Relaxed surfaces of CsAlGeSn4 (I-4m2)

Miller indices refer to the conventional cell with roughly a = 7.9 Å, c = 7.7 Å. A slab's termination, or an adsorbate's site, needn't be the most stable one. Unless it was free, the lattice is the bulk crystal's, which may come from another functional.

A (101) slab (6 Al, 6 Cs, 6 Ge and 24 Sn atoms), relaxed in r2SCAN with the first 16 atoms held:
42
Lattice="6.7812 0 0 -2.4407 12.849 0 0 0 32.8998" pbc="T T F"
Cs 4.611 3.309 13.697
Cs 0 9.734 13.697
Sn 1.233 0.885 15.06
Al 1.22 5.743 15.073
Sn 3.403 7.31 15.06
Al 3.391 12.167 15.073
Sn 3.648 0.114 16.423
Sn 1.276 3.42 16.423
Sn -0.963 6.538 16.423
Sn 3.446 9.844 16.423
Ge 5.831 4.185 17.827
Ge 1.22 10.61 17.827
Sn 3.606 2.588 17.894
Sn -1.005 9.012 17.894
Cs 0.27 0.194 19.203
Cs 2.441 6.619 19.203
Cs 0.01 0.035 8.669
Sn 1.044 10.495 9.249
Sn 5.65 4.046 9.271
Al -1.027 8.99 9.977
Al 3.583 2.573 10.057
Sn 3.363 0.029 10.924
Sn 1.119 3.213 10.901
Sn 5.547 6.46 10.851
Sn 3.272 9.578 10.872
Ge 1.168 0.865 12.339
Ge 3.359 7.254 12.317
Sn 1.118 5.703 12.372
Sn 3.302 12.07 12.387
Sn 1.275 10.666 20.543
Al 3.697 2.67 20.617
Sn 5.895 4.212 20.576
Al -0.905 9.057 20.594
Sn 3.665 9.844 21.916
Sn 3.729 0.335 21.95
Sn 1.496 3.409 21.98
Sn -0.913 6.729 21.957
Ge 3.422 7.341 22.822
Ge 1.279 0.903 22.862
Sn 1.384 5.855 23.585
Sn 3.562 12.285 23.58
Cs 0.261 9.896 24.257

A (101) slab (3 Al, 3 Cs, 3 Ge and 12 Sn atoms), relaxed in r2SCAN with the first 7 atoms held:
21
Lattice="6.7812 0 0 -2.1702 6.4245 0 0 0 31.5365" pbc="T T F"
Al 3.12 2.628 13.71
Sn 0.937 4.194 13.697
Sn 3.065 0.305 15.06
Sn 5.303 3.423 15.06
Ge 5.29 1.07 16.463
Sn -1.436 5.897 16.53
Cs 1.9 3.503 17.84
Sn 5.523 0.903 7.919
Al -1.36 5.843 8.707
Sn 3.289 0.058 9.543
Sn 5.609 3.29 9.543
Sn 3.225 2.552 11.016
Ge 1.014 4.139 10.978
Cs 6.456 0.234 12.389
Sn 5.222 1.119 19.184
Al -1.526 5.962 19.239
Sn 2.852 0.29 20.587
Sn 5.249 3.63 20.587
Ge 0.884 4.233 21.589
Sn 2.97 2.735 22.274
Cs 6.27 0.367 22.865

A (110) slab (6 Al, 6 Cs, 6 Ge and 24 Sn atoms), relaxed in r2SCAN with the first 16 atoms held:
42
Lattice="6.7812 0 0 -1.8998 12.6534 0 0 0 33.1552" pbc="T T F"
Cs 4.611 3.163 13.782
Cs 0.27 9.49 13.782
Sn 1.208 0.783 15.22
Sn 1.233 5.544 15.22
Sn 3.648 7.11 15.22
Sn 3.674 11.87 15.22
Al 3.391 0 16.578
Ge 1.22 3.163 16.578
Al -0.95 6.327 16.578
Ge 3.661 9.49 16.578
Sn 3.446 2.319 17.935
Sn 5.776 4.008 17.935
Sn -0.895 8.645 17.935
Sn 1.436 10.335 17.935
Cs 0 0 19.373
Cs 2.441 6.327 19.373
Cs 0 -0.001 8.636
Sn 3.455 2.308 9.545
Sn 1.424 10.343 9.554
Sn 5.7 3.858 9.955
Sn -0.819 8.79 9.975
Al 1.329 3.198 10.912
Al 3.549 9.451 10.923
Ge 3.389 0.001 11.04
Ge 5.825 6.32 11.029
Sn 1.157 0.878 12.337
Sn 1.28 5.471 12.34
Sn 3.59 7.172 12.34
Sn 3.723 11.777 12.336
Sn 3.345 2.382 20.828
Sn 5.783 3.907 20.838
Sn -0.983 8.68 20.803
Sn 1.443 10.264 20.803
Ge 1.468 12.634 22.148
Ge -0.931 6.293 22.154
Al 3.586 9.399 22.189
Al 1.141 3.079 22.253
Sn 3.857 11.893 23.112
Sn 1.464 5.557 23.171
Sn 1.207 0.786 23.668
Sn 3.694 7.118 23.658
Cs 0.254 9.471 24.477

A (211) slab (4 Al, 4 Cs, 4 Ge and 16 Sn atoms), relaxed in r2SCAN with the first 14 atoms held:
28
Lattice="6.7812 0 0 -0.2705 11.0149 0 0 0 27.6211" pbc="T T F"
Sn 5.616 4.297 11.41
Al 5.561 6.983 11.402
Cs 4.611 0.113 12.205
Sn 0.963 8.347 12.174
Sn 1.165 2.841 12.267
Ge 3.391 4.258 13.008
Sn 3.378 6.998 12.969
Al 1.22 1.533 14.614
Sn 1.005 9.861 14.621
Sn 3.403 2.896 15.385
Cs 0 5.677 15.416
Sn 3.335 8.405 15.479
Sn 5.819 1.547 16.18
Ge 5.561 9.822 16.219
Sn 3.223 9.821 8.078
Al 3.781 1.402 8.698
Sn 5.816 3.101 8.754
Cs 2.27 5.665 9.179
Sn 5.439 8.627 9.28
Sn 1.252 1.481 9.686
Ge 1.059 9.727 9.793
Sn 3.358 4.323 17.928
Al 3.29 7.051 17.861
Cs 2.345 0.121 18.423
Sn 5.592 8.257 18.418
Ge 0.817 4.408 18.835
Sn 5.619 2.693 18.875
Sn 1.078 6.967 19.428

A (112) slab (4 Al, 4 Cs, 4 Ge and 16 Sn atoms), relaxed in r2SCAN:
28
Lattice="6.7812 0 0 0 11.1835 0 0 0 27.5597" pbc="T T F"
Sn 5.538 4.173 7.885
Sn 5.905 6.838 8.764
Ge 1.119 8.509 8.929
Al 0.808 3.174 9.243
Cs 4.338 11.074 9.269
Sn 3.268 4.113 9.704
Sn 3.22 7.006 9.858
Sn 0.913 1.406 11.269
Sn 0.895 9.671 11.396
Ge 3.139 2.786 12.126
Al 3.124 8.373 12.209
Cs 6.502 5.579 12.485
Sn 5.371 1.439 13.011
Sn 5.294 9.737 13.046
Sn 3.116 4.145 14.514
Sn 3.039 7.031 14.548
Cs 1.908 11.171 15.075
Al 5.287 2.781 15.351
Ge 5.271 8.378 15.433
Sn 0.734 4.079 16.164
Sn 0.716 6.998 16.29
Sn 5.191 1.415 17.702
Sn 5.143 9.704 17.855
Cs 4.072 5.482 18.291
Al 0.821 8.766 18.317
Ge 0.51 2.917 18.631
Sn 2.505 1.246 18.796
Sn 2.872 9.764 19.675

A (312) slab (5 Al, 5 Cs, 5 Ge and 20 Sn atoms), relaxed in r2SCAN with the first 14 atoms held:
35
Lattice="6.7812 0 0 1.8998 16.8872 0 0 0 26.8546" pbc="T T F"
Sn 3.378 8.237 11.82
Sn 1.165 4.023 11.922
Cs 4.611 1.333 12.38
Ge 3.391 5.555 12.38
Al 7.731 13.998 12.38
Sn 7.786 11.362 12.898
Sn 3.133 15.484 12.878
Sn 5.548 14.31 13.915
Sn 3.335 10.096 14.017
Al 1.22 3.184 14.475
Cs 6.781 7.406 14.475
Ge 5.561 11.628 14.475
Sn 1.276 0.548 14.993
Sn 3.403 4.67 14.973
Sn 5.867 3.556 8.34
Sn 5.396 16.116 8.548
Cs 2.278 5.987 8.633
Al 3.822 1.889 8.688
Sn 1.291 2.166 9.662
Sn 7.612 15.203 9.985
Ge 3.241 16.367 10.266
Cs 4.382 12.309 10.51
Sn 1.112 9.588 10.585
Sn 5.579 5.212 10.738
Al 5.845 7.903 10.773
Ge 5.614 0.869 16.053
Sn 5.827 3.538 16.063
Sn 5.48 16.123 16.207
Cs 2.128 13.354 16.384
Al 3.276 9.256 16.616
Sn 5.62 10.47 16.9
Sn 3.294 6.591 17.166
Ge 7.538 6.884 18.024
Sn 1.094 9.497 18.22
Sn 5.551 5.211 18.448
